Relaxed surfaces of TaV7Ti6S26 (P-3)

Miller indices refer to the conventional cell with roughly a = 12.2 Å, c = 5.9 Å. A slab's termination, or an adsorbate's site, needn't be the most stable one. Unless it was free, the lattice is the bulk crystal's, which may come from another functional.

A (0001) slab (52 S, 2 Ta, 12 Ti and 14 V atoms, net moment 2.1 μB), relaxed in r2SCAN with the first 40 atoms held:
80
Lattice="12.2374 0 0 6.1187 10.5979 0 0 0 25.1672" pbc="T T F"
S 6.984 0.254 10.302
S 3.774 1.112 10.278
S 9.388 2.712 10.278
S 2.846 4.423 10.302
S 8.526 5.922 10.302
S 5.194 6.774 10.278
S 12.706 1.909 10.392
S 6.119 3.533 10.403
S 11.752 5.208 10.364
S 14.088 7.574 10.364
S 10.872 8.414 10.364
S 7.537 9.238 10.392
S 16.469 10.049 10.392
Ta 0 0 11.857
S 1.887 0.548 13.321
S 10.819 1.36 13.321
S 7.484 2.184 13.349
S 4.268 3.024 13.349
S 6.604 5.39 13.349
S 12.237 7.065 13.311
S 5.65 8.689 13.321
S 13.162 3.824 13.436
S 9.83 4.676 13.411
S 15.51 6.175 13.411
S 8.968 7.885 13.436
S 14.582 9.486 13.436
S 11.372 10.344 13.411
V 0 0 14.787
Ti 8.732 0.813 14.823
V 5.659 1.786 14.782
Ti 2.457 2.629 14.823
Ti 11.189 3.442 14.751
V 7.861 4.008 14.782
V 4.836 4.804 14.782
V 13.52 5.794 14.792
V 10.495 6.59 14.792
Ti 7.167 7.156 14.823
Ti 15.899 7.969 14.751
V 12.697 8.812 14.792
Ti 9.624 9.785 14.751
S 1.858 0.554 7.547
S 10.829 1.332 7.547
S 7.479 2.195 7.466
S 4.28 3.024 7.466
S 6.597 5.38 7.466
S 12.237 7.065 7.47
S 5.67 8.712 7.547
S 13.168 3.85 7.583
S 9.832 4.691 7.562
S 15.497 6.169 7.562
S 8.988 7.867 7.583
S 14.557 9.478 7.583
S 11.384 10.336 7.562
Ti 11.125 3.294 8.799
Ti 16.059 7.988 8.799
Ti 9.528 9.914 8.799
V 0 0 8.932
Ti 8.751 0.851 8.911
V 5.676 1.778 8.927
Ti 2.48 2.594 8.911
V 7.86 4.027 8.927
V 4.82 4.794 8.927
Ti 7.125 7.153 8.911
V 13.466 5.781 8.977
V 10.511 6.643 8.977
V 12.735 8.771 8.977
S 3.752 1.109 16.144
S 9.401 2.694 16.144
S 5.203 6.794 16.144
S 6.992 0.251 16.175
S 2.84 4.417 16.175
S 11.75 5.2 16.236
S 8.524 5.93 16.175
S 14.096 7.576 16.236
S 10.866 8.42 16.236
S 6.119 3.533 16.272
S 12.724 2.012 16.409
S 7.618 9.17 16.409
S 16.37 10.013 16.409
Ta 0 0 17.299

A (0001) slab (104 S, 4 Ta, 24 Ti and 28 V atoms), relaxed in r2SCAN:
160
Lattice="12.2374 0 0 0 21.1958 0 0 0 26.6211" pbc="T T F"
Ta 0.007 0 7.803
S 0.495 2.017 8.689
S 1.489 19.755 8.709
S 10.257 20.625 8.706
S 6.121 3.592 8.883
S 10.867 8.405 8.92
S 12.232 14.071 8.91
S 5.634 15.787 8.934
S 7.974 18.15 8.911
S 4.758 18.99 8.944
S 6.985 0.276 8.994
S 3.783 1.135 9.017
S 9.375 2.735 9.032
S 2.867 4.452 8.999
S 11.756 5.224 8.953
S 8.533 5.965 9.005
S 5.198 6.822 9.036
S 1.829 7.59 8.952
S 4.225 10.059 9.044
S 0.835 10.822 9.015
S 8.951 15.001 9.011
S 2.394 16.459 9.016
S 11.327 17.339 9.04
S 7.522 9.274 9.059
S 9.865 11.692 9.06
S 6.582 12.485 9.054
S 3.265 13.286 9.055
V 0.009 0.016 10.274
V 5.681 1.838 10.349
Ti 7.233 7.289 10.319
Ti 2.638 11.257 10.302
Ti 8.436 13.227 10.331
Ti 8.67 0.902 10.394
Ti 2.552 2.677 10.376
Ti 11.127 3.505 10.445
V 7.829 4.067 10.374
V 4.866 4.92 10.401
V 1.314 5.803 10.396
V 10.505 6.609 10.395
Ti 3.641 8.072 10.373
V 0.418 8.811 10.416
Ti 9.583 9.706 10.385
V 6.111 10.608 10.436
V 11.688 12.362 10.415
Ti 5.151 14.013 10.393
V 1.768 14.46 10.425
V 10.961 15.328 10.373
V 7.388 16.391 10.386
V 4.351 17.145 10.393
Ti 1.034 17.626 10.391
Ti 9.746 18.481 10.423
V 6.595 19.408 10.362
Ti 3.587 20.41 10.422
S 1.857 0.554 11.715
S 10.848 1.343 11.722
S 0.918 3.812 11.695
S 3.263 6.222 11.745
S 2.84 18.503 11.688
S 11.783 19.317 11.72
S 8.497 20.087 11.681
S 7.468 2.226 11.847
S 4.288 3.064 11.826
S 9.808 4.696 11.789
S 6.598 5.429 11.82
S 8.996 7.854 11.8
S 2.292 9.477 11.806
S 11.332 10.33 11.772
S 1.358 12.738 11.826
S 10.389 13.601 11.833
S 7.05 14.458 11.803
S 3.726 15.235 11.75
S 0.495 15.931 11.843
S 9.397 16.741 11.775
S 6.123 17.675 11.849
S 5.277 20.965 11.763
S 12.23 7.062 11.88
S 5.651 8.697 11.91
S 8.011 11.155 11.932
S 4.684 11.944 11.917
Ta 6.141 10.62 13.296
Ta 0.009 21.152 13.323
S 0.46 1.905 14.711
S 6.125 3.536 14.746
S 1.441 19.839 14.69
S 10.359 20.643 14.71
S 3.829 1.123 14.809
S 9.361 2.738 14.827
S 11.753 5.176 14.801
S 8.544 5.899 14.832
S 1.827 7.534 14.791
S 10.885 8.372 14.775
S 12.232 14.116 14.77
S 5.629 15.862 14.783
S 11.301 17.332 14.822
S 7.978 18.194 14.795
S 4.764 19.052 14.793
S 7.031 0.269 14.857
S 2.842 4.374 14.865
S 5.196 6.784 14.922
S 7.504 9.254 14.901
S 4.259 10.05 14.907
S 0.84 10.828 14.857
S 9.857 11.706 14.942
S 6.565 12.476 14.908
S 3.281 13.288 14.937
S 8.959 15.051 14.852
S 2.395 16.547 14.876
V 0.011 0.016 16.184
V 5.702 1.781 16.206
Ti 2.478 2.536 16.235
V 7.85 3.989 16.231
V 4.803 4.796 16.226
V 1.24 5.676 16.217
V 10.524 6.531 16.249
Ti 7.221 7.084 16.177
Ti 3.56 7.922 16.239
Ti 9.688 9.697 16.229
Ti 2.531 11.378 16.198
Ti 8.61 13.31 16.205
Ti 5.09 14.165 16.233
V 1.773 14.643 16.228
V 10.97 15.398 16.236
V 4.349 17.328 16.201
Ti 0.963 17.778 16.226
V 6.67 19.431 16.207
Ti 8.781 0.887 16.254
Ti 11.119 3.299 16.313
V 0.435 8.759 16.27
V 6.095 10.592 16.349
V 11.763 12.387 16.258
V 7.398 16.464 16.255
Ti 9.924 18.569 16.304
Ti 3.491 20.533 16.302
S 1.876 0.527 17.567
S 10.821 1.344 17.581
S 0.926 3.78 17.586
S 9.818 4.641 17.616
S 3.249 6.146 17.616
S 8.975 7.863 17.585
S 2.333 9.459 17.604
S 11.371 10.32 17.628
S 7.031 14.453 17.589
S 3.726 15.335 17.607
S 9.41 16.792 17.62
S 2.848 18.516 17.56
S 11.787 19.31 17.563
S 8.485 20.097 17.572
S 5.277 20.97 17.607
S 7.483 2.194 17.705
S 4.281 3.001 17.666
S 6.595 5.372 17.672
S 12.233 7.005 17.738
S 1.36 12.8 17.679
S 10.383 13.64 17.714
S 0.488 16 17.684
S 6.125 17.723 17.714
S 5.622 8.583 17.926
S 8.094 11.164 17.91
S 4.622 12.039 17.928
Ta 6.109 10.596 18.82
